Relaxed structures from a DFT study of Ru(acac)2(CO) adsorbed on Ru(0001)

They can include metastable forms and reference structures, such as a clean host or a free molecule. Learned potentials proposed many of the starting structures, and made any amorphous part.

A slab (C11H14O5Ru101), relaxed in rev-vdW-DF2 with the first 50 atoms held:
131
Lattice="13.5531 0 0 -6.7765 11.7373 0 0 0 27.5" pbc="T T F"
Ru 0 1.565 6
Ru 2.711 1.565 6
Ru 5.421 1.565 6
Ru 8.132 1.565 6
Ru 10.842 1.565 6
Ru -1.355 3.912 6
Ru 1.355 3.912 6
Ru 4.066 3.912 6
Ru 6.777 3.912 6
Ru 9.487 3.912 6
Ru -2.711 6.26 6
Ru 0 6.26 6
Ru 2.711 6.26 6
Ru 5.421 6.26 6
Ru 8.132 6.26 6
Ru -4.066 8.607 6
Ru -1.355 8.607 6
Ru 1.355 8.607 6
Ru 4.066 8.607 6
Ru 6.776 8.607 6
Ru -5.421 10.955 6
Ru -2.711 10.955 6
Ru 0 10.955 6
Ru 2.711 10.955 6
Ru 5.421 10.955 6
Ru 1.355 0.782 8.138
Ru 4.066 0.782 8.138
Ru 6.777 0.782 8.138
Ru 9.487 0.782 8.138
Ru 12.198 0.782 8.138
Ru 0 3.13 8.138
Ru 2.711 3.13 8.138
Ru 5.421 3.13 8.138
Ru 8.132 3.13 8.138
Ru 10.843 3.13 8.138
Ru -1.355 5.477 8.138
Ru 1.355 5.477 8.138
Ru 4.066 5.477 8.138
Ru 6.777 5.477 8.138
Ru 9.487 5.477 8.138
Ru -2.711 7.825 8.138
Ru 0 7.825 8.138
Ru 2.711 7.825 8.138
Ru 5.421 7.825 8.138
Ru 8.132 7.825 8.138
Ru -4.066 10.172 8.138
Ru -1.355 10.172 8.138
Ru 1.355 10.172 8.138
Ru 4.066 10.172 8.138
Ru 6.777 10.172 8.138
Ru 0.004 1.568 10.276
Ru 2.708 1.567 10.274
Ru 5.41 1.564 10.262
Ru 8.132 1.573 10.274
Ru 10.842 1.575 10.27
Ru -1.355 3.917 10.29
Ru 1.349 3.916 10.276
Ru 4.06 3.919 10.284
Ru 6.786 3.917 10.27
Ru 9.48 3.915 10.268
Ru -2.714 6.264 10.284
Ru -0.004 6.258 10.276
Ru 2.709 6.257 10.274
Ru 5.42 6.263 10.283
Ru 8.13 6.258 10.269
Ru -4.062 8.609 10.276
Ru -1.363 8.614 10.279
Ru 1.355 8.596 10.259
Ru 4.07 8.592 10.276
Ru 6.774 8.601 10.281
Ru -2.701 10.947 10.278
Ru -5.418 10.954 10.288
Ru 0.011 10.953 10.255
Ru 2.726 10.952 10.261
Ru 5.428 10.957 10.265
Ru 1.356 0.788 12.342
Ru 4.015 0.813 12.332
Ru 6.748 0.828 12.349
Ru 12.234 0.779 12.331
Ru 0.002 3.136 12.343
Ru 2.712 3.128 12.341
Ru 5.379 3.147 12.317
Ru 10.875 3.139 12.341
Ru 4.054 5.434 12.334
Ru -1.358 5.487 12.346
Ru 1.336 5.462 12.334
Ru 6.8 5.469 12.334
Ru 9.48 5.486 12.342
Ru -2.727 7.805 12.346
Ru -0.025 7.798 12.33
Ru 8.155 7.819 12.335
Ru -4.089 10.176 12.341
Ru 1.377 10.179 12.299
Ru 4.084 10.196 12.304
Ru 6.806 10.197 12.327
Ru 9.568 0.802 12.385
Ru 8.085 3.121 12.413
Ru 2.677 7.843 12.405
Ru 5.432 7.849 12.383
Ru -1.376 10.168 12.494
O 6.964 1.158 14.357
C 7.956 2.177 14.423
O 5.195 8.228 14.431
C -1.573 10.414 14.449
C 9.356 1.677 14.454
Ru 0.465 10.852 14.457
H 10.083 2.494 14.619
C 2.853 8.347 14.593
H 3.039 9.43 14.566
C 4.083 7.587 14.676
H 3.537 5.478 15
C 9.762 0.473 15.124
H 1.483 5.867 15.147
C 1.551 8.036 15.135
H 11.846 1.074 15.177
H 5.268 5.897 15.209
O 0.615 8.91 15.167
H 6.559 3.54 15.354
C 4.239 6.248 15.355
O -2.237 10.41 15.431
C 7.582 3.17 15.509
H 8.27 4.028 15.504
H 4.783 11.071 15.503
O 2.183 11.261 15.476
C 11.167 0.35 15.65
C 1.191 6.724 15.774
H 0.108 6.693 15.935
H 4.066 6.38 16.438
H 7.632 2.676 16.498
H 11.141 0.544 16.737
H 1.704 6.625 16.745

A slab (C11H14O5Ru101), relaxed in rev-vdW-DF2 with the first 50 atoms held:
131
Lattice="13.5531 0 0 -6.7765 11.7373 0 0 0 27.5" pbc="T T F"
Ru 0 1.565 6
Ru 2.711 1.565 6
Ru 5.421 1.565 6
Ru 8.132 1.565 6
Ru 10.842 1.565 6
Ru -1.355 3.912 6
Ru 1.355 3.912 6
Ru 4.066 3.912 6
Ru 6.777 3.912 6
Ru 9.487 3.912 6
Ru -2.711 6.26 6
Ru 0 6.26 6
Ru 2.711 6.26 6
Ru 5.421 6.26 6
Ru 8.132 6.26 6
Ru -4.066 8.607 6
Ru -1.355 8.607 6
Ru 1.355 8.607 6
Ru 4.066 8.607 6
Ru 6.776 8.607 6
Ru -5.421 10.955 6
Ru -2.711 10.955 6
Ru 0 10.955 6
Ru 2.711 10.955 6
Ru 5.421 10.955 6
Ru 1.355 0.782 8.138
Ru 4.066 0.782 8.138
Ru 6.777 0.782 8.138
Ru 9.487 0.782 8.138
Ru 12.198 0.782 8.138
Ru 0 3.13 8.138
Ru 2.711 3.13 8.138
Ru 5.421 3.13 8.138
Ru 8.132 3.13 8.138
Ru 10.843 3.13 8.138
Ru -1.355 5.477 8.138
Ru 1.355 5.477 8.138
Ru 4.066 5.477 8.138
Ru 6.777 5.477 8.138
Ru 9.487 5.477 8.138
Ru -2.711 7.825 8.138
Ru 0 7.825 8.138
Ru 2.711 7.825 8.138
Ru 5.421 7.825 8.138
Ru 8.132 7.825 8.138
Ru -4.066 10.172 8.138
Ru -1.355 10.172 8.138
Ru 1.355 10.172 8.138
Ru 4.066 10.172 8.138
Ru 6.777 10.172 8.138
Ru 0.008 1.581 10.249
Ru 2.719 1.575 10.249
Ru 5.422 1.564 10.265
Ru 8.131 1.56 10.276
Ru 10.841 1.565 10.265
Ru -1.356 3.898 10.286
Ru 1.353 3.918 10.289
Ru 4.058 3.915 10.281
Ru 6.775 3.908 10.281
Ru 9.489 3.911 10.281
Ru -2.714 6.263 10.271
Ru 0.001 6.26 10.268
Ru 2.705 6.258 10.269
Ru 5.413 6.262 10.282
Ru 8.13 6.257 10.277
Ru -4.073 8.602 10.288
Ru -1.36 8.608 10.265
Ru 1.351 8.606 10.269
Ru 4.061 8.607 10.287
Ru 6.771 8.596 10.281
Ru -5.423 10.952 10.27
Ru -2.71 10.954 10.273
Ru -0.004 10.951 10.271
Ru 2.714 10.957 10.273
Ru 5.412 10.956 10.275
Ru 1.359 0.778 12.299
Ru 4.09 0.789 12.315
Ru 6.769 0.779 12.338
Ru 9.454 0.788 12.333
Ru 5.437 3.117 12.325
Ru 8.127 3.121 12.339
Ru 10.807 3.143 12.338
Ru 6.778 5.419 12.332
Ru -1.383 5.492 12.323
Ru 1.349 5.524 12.341
Ru 4.063 5.477 12.323
Ru 9.51 5.45 12.334
Ru -2.667 7.792 12.327
Ru -0.006 7.833 12.332
Ru 2.68 7.827 12.329
Ru -1.321 10.175 12.329
Ru 1.349 10.165 12.334
Ru 4.007 10.17 12.329
Ru 6.759 10.191 12.334
Ru 2.741 3.128 12.433
Ru -0.034 3.171 12.413
Ru 5.393 7.825 12.373
Ru 8.141 7.794 12.391
Ru -4.022 10.182 12.401
Ru 12.144 0.757 12.465
H -3.444 10.707 14.107
C 11.893 0.592 14.429
O 5.563 7.915 14.447
Ru 0.373 0.748 14.501
C -5.366 9.501 14.482
O 7.144 10.343 14.479
O 0.131 2.777 14.579
C 1.134 3.652 14.616
C 7.977 8.067 14.589
C 2.524 3.242 14.692
C 6.719 7.382 14.694
H 6.078 5.315 14.802
H 3.211 4.069 14.902
H 1.423 5.803 14.893
C -4.021 10.002 14.865
H -0.28 5.242 15.021
H 8.823 7.522 15.015
H -3.329 9.193 15.122
C 0.765 4.982 15.229
C 2.919 2.01 15.31
O 11.186 0.483 15.378
H 4.985 2.655 15.437
C 6.708 6.031 15.367
H 7.709 5.605 15.502
H 4.737 0.898 15.637
O 2.133 1.032 15.557
H -4.108 10.74 15.677
C 4.317 1.89 15.854
H 0.898 4.886 16.325
H 6.226 6.162 16.353
H 4.273 2.003 16.952

A slab (C11H14O5Ru101), relaxed in rev-vdW-DF2 with the first 50 atoms held:
131
Lattice="13.5531 0 0 -6.7765 11.7373 0 0 0 27.5" pbc="T T F"
Ru 0 1.565 6
Ru 2.711 1.565 6
Ru 5.421 1.565 6
Ru 8.132 1.565 6
Ru 10.842 1.565 6
Ru -1.355 3.912 6
Ru 1.355 3.912 6
Ru 4.066 3.912 6
Ru 6.777 3.912 6
Ru 9.487 3.912 6
Ru -2.711 6.26 6
Ru 0 6.26 6
Ru 2.711 6.26 6
Ru 5.421 6.26 6
Ru 8.132 6.26 6
Ru -4.066 8.607 6
Ru -1.355 8.607 6
Ru 1.355 8.607 6
Ru 4.066 8.607 6
Ru 6.776 8.607 6
Ru -5.421 10.955 6
Ru -2.711 10.955 6
Ru 0 10.955 6
Ru 2.711 10.955 6
Ru 5.421 10.955 6
Ru 1.355 0.782 8.138
Ru 4.066 0.782 8.138
Ru 6.777 0.782 8.138
Ru 9.487 0.782 8.138
Ru 12.198 0.782 8.138
Ru 0 3.13 8.138
Ru 2.711 3.13 8.138
Ru 5.421 3.13 8.138
Ru 8.132 3.13 8.138
Ru 10.843 3.13 8.138
Ru -1.355 5.477 8.138
Ru 1.355 5.477 8.138
Ru 4.066 5.477 8.138
Ru 6.777 5.477 8.138
Ru 9.487 5.477 8.138
Ru -2.711 7.825 8.138
Ru 0 7.825 8.138
Ru 2.711 7.825 8.138
Ru 5.421 7.825 8.138
Ru 8.132 7.825 8.138
Ru -4.066 10.172 8.138
Ru -1.355 10.172 8.138
Ru 1.355 10.172 8.138
Ru 4.066 10.172 8.138
Ru 6.777 10.172 8.138
Ru -5.435 10.978 10.244
Ru 0.001 1.562 10.266
Ru 2.711 1.57 10.266
Ru 5.428 1.569 10.27
Ru 8.139 1.562 10.286
Ru 10.844 1.556 10.287
Ru -1.354 3.908 10.256
Ru 1.351 3.911 10.277
Ru 4.064 3.908 10.268
Ru 6.775 3.913 10.274
Ru 9.49 3.905 10.271
Ru -2.708 6.235 10.258
Ru 8.126 6.249 10.274
Ru -0.005 6.252 10.281
Ru 2.711 6.262 10.279
Ru 5.418 6.261 10.281
Ru -4.067 8.594 10.266
Ru -1.336 8.619 10.265
Ru 1.366 8.607 10.29
Ru 4.072 8.599 10.28
Ru 6.777 8.604 10.286
Ru 2.71 10.949 10.279
Ru -2.704 10.966 10.27
Ru 0.005 10.958 10.278
Ru 5.42 10.954 10.289
Ru 6.819 0.806 12.333
Ru 9.51 0.781 12.345
Ru 12.191 0.781 12.337
Ru 0.005 3.132 12.338
Ru 8.129 3.105 12.327
Ru 10.848 3.093 12.33
Ru 2.693 3.163 12.335
Ru 5.421 3.153 12.328
Ru 6.73 5.45 12.337
Ru 1.373 5.468 12.34
Ru 4.055 5.469 12.343
Ru -2.605 7.813 12.297
Ru 0.039 7.845 12.341
Ru 2.731 7.817 12.348
Ru 5.408 7.825 12.337
Ru -4.136 10.179 12.285
Ru 1.38 10.171 12.341
Ru 4.057 10.165 12.344
Ru 6.751 10.183 12.344
Ru 1.385 0.79 12.412
Ru 4.101 0.797 12.42
Ru 9.467 5.434 12.421
Ru -1.36 5.479 12.411
Ru 8.143 7.779 12.361
Ru -1.364 10.195 12.367
O -1.93 7.566 14.245
O -4.843 10.377 14.227
C 1.958 0.045 14.421
C -1.952 6.159 14.426
O 8.682 7.524 14.424
O -1.904 10.413 14.431
C 4.605 0.022 14.532
C 3.308 0.625 14.55
C 10.247 5.576 14.538
C 8.95 6.178 14.536
H 6.716 0.516 14.744
H 6.839 5.687 14.746
Ru -3.393 8.967 14.661
H 3.3 1.625 14.995
H 10.254 4.574 14.98
H -0.042 0.076 15.247
C 5.74 0.738 15.228
H 5.594 1.826 15.247
H 7.958 4.374 15.244
C 7.814 5.462 15.228
H 0.031 6.132 15.288
C 0.961 0.459 15.486
C -0.974 5.744 15.508
H 0.906 1.554 15.564
H -0.917 4.649 15.581
H 5.818 0.355 16.262
H 7.737 5.84 16.265
H 1.273 0.046 16.464
H -1.305 6.15 16.483
C -3.387 8.979 16.507
O -3.376 8.984 17.673

A slab (C11H14O5Ru101), relaxed in rev-vdW-DF2 with the first 50 atoms held:
131
Lattice="13.5531 0 0 -6.7765 11.7373 0 0 0 27.5" pbc="T T F"
Ru 0 1.565 6
Ru 2.711 1.565 6
Ru 5.421 1.565 6
Ru 8.132 1.565 6
Ru 10.842 1.565 6
Ru -1.355 3.912 6
Ru 1.355 3.912 6
Ru 4.066 3.912 6
Ru 6.777 3.912 6
Ru 9.487 3.912 6
Ru -2.711 6.26 6
Ru 0 6.26 6
Ru 2.711 6.26 6
Ru 5.421 6.26 6
Ru 8.132 6.26 6
Ru -4.066 8.607 6
Ru -1.355 8.607 6
Ru 1.355 8.607 6
Ru 4.066 8.607 6
Ru 6.776 8.607 6
Ru -5.421 10.955 6
Ru -2.711 10.955 6
Ru 0 10.955 6
Ru 2.711 10.955 6
Ru 5.421 10.955 6
Ru 1.355 0.782 8.138
Ru 4.066 0.782 8.138
Ru 6.777 0.782 8.138
Ru 9.487 0.782 8.138
Ru 12.198 0.782 8.138
Ru 0 3.13 8.138
Ru 2.711 3.13 8.138
Ru 5.421 3.13 8.138
Ru 8.132 3.13 8.138
Ru 10.843 3.13 8.138
Ru -1.355 5.477 8.138
Ru 1.355 5.477 8.138
Ru 4.066 5.477 8.138
Ru 6.777 5.477 8.138
Ru 9.487 5.477 8.138
Ru -2.711 7.825 8.138
Ru 0 7.825 8.138
Ru 2.711 7.825 8.138
Ru 5.421 7.825 8.138
Ru 8.132 7.825 8.138
Ru -4.066 10.172 8.138
Ru -1.355 10.172 8.138
Ru 1.355 10.172 8.138
Ru 4.066 10.172 8.138
Ru 6.777 10.172 8.138
Ru 0 1.568 10.27
Ru 2.713 1.571 10.27
Ru 5.421 1.565 10.254
Ru 8.131 1.556 10.263
Ru 10.844 1.565 10.268
Ru -1.353 3.916 10.282
Ru 1.355 3.91 10.279
Ru 4.069 3.908 10.273
Ru 6.774 3.899 10.259
Ru 9.488 3.918 10.282
Ru -2.726 6.258 10.303
Ru -0.011 6.256 10.278
Ru 2.702 6.262 10.287
Ru 5.407 6.273 10.271
Ru 8.129 6.264 10.272
Ru -4.061 8.614 10.269
Ru -1.349 8.602 10.284
Ru 1.355 8.601 10.276
Ru 4.062 8.609 10.283
Ru 6.774 8.621 10.26
Ru -0.006 10.945 10.285
Ru -5.425 10.956 10.275
Ru -2.715 10.952 10.271
Ru 2.714 10.951 10.277
Ru 5.421 10.958 10.271
Ru 6.779 0.735 12.325
Ru 9.501 0.745 12.321
Ru 1.362 0.793 12.34
Ru 4.062 0.785 12.334
Ru 12.209 0.776 12.338
Ru 0.014 3.127 12.341
Ru 2.7 3.125 12.337
Ru 10.888 3.106 12.33
Ru -1.335 5.466 12.34
Ru 1.333 5.472 12.348
Ru 4.022 5.496 12.333
Ru 6.655 5.472 12.336
Ru 0.022 7.818 12.338
Ru 2.686 7.82 12.338
Ru -4.071 10.221 12.325
Ru -1.349 10.187 12.332
Ru 1.354 10.173 12.336
Ru 4.061 10.192 12.335
Ru 6.793 10.209 12.326
Ru 5.437 3.113 12.389
Ru 8.162 3.053 12.408
Ru 9.478 5.414 12.411
Ru -2.683 7.855 12.384
Ru 5.429 7.866 12.39
Ru 8.148 7.898 12.377
C -4.41 7.638 14.221
O 6.05 5.046 14.292
C 6.044 3.657 14.436
C 7.382 3.041 14.513
C 8.706 3.593 14.534
O 9.067 4.925 14.48
Ru 7.676 6.422 14.487
O 6.016 7.722 14.573
O -3.284 7.972 14.573
H 10.794 3.021 14.771
H 7.351 2.018 14.907
H 4.521 9.883 14.886
H 3.458 8.465 14.976
H 9.624 1.725 15.171
C 9.8 2.808 15.219
H 4.056 3.629 15.284
H 4.969 2.115 15.516
C 5.051 3.211 15.492
C 4.256 9.008 15.515
C 5.45 8.126 15.677
H 9.86 3.129 16.275
H 5.382 3.567 16.487
O 7.657 6.243 16.542
H 3.867 9.358 16.478
C 5.878 7.787 16.963
C 6.891 6.884 17.339
H 5.313 8.237 17.777
C 7.119 6.593 18.799
H 7.006 5.513 18.974
H 8.153 6.856 19.064
H 6.426 7.14 19.447
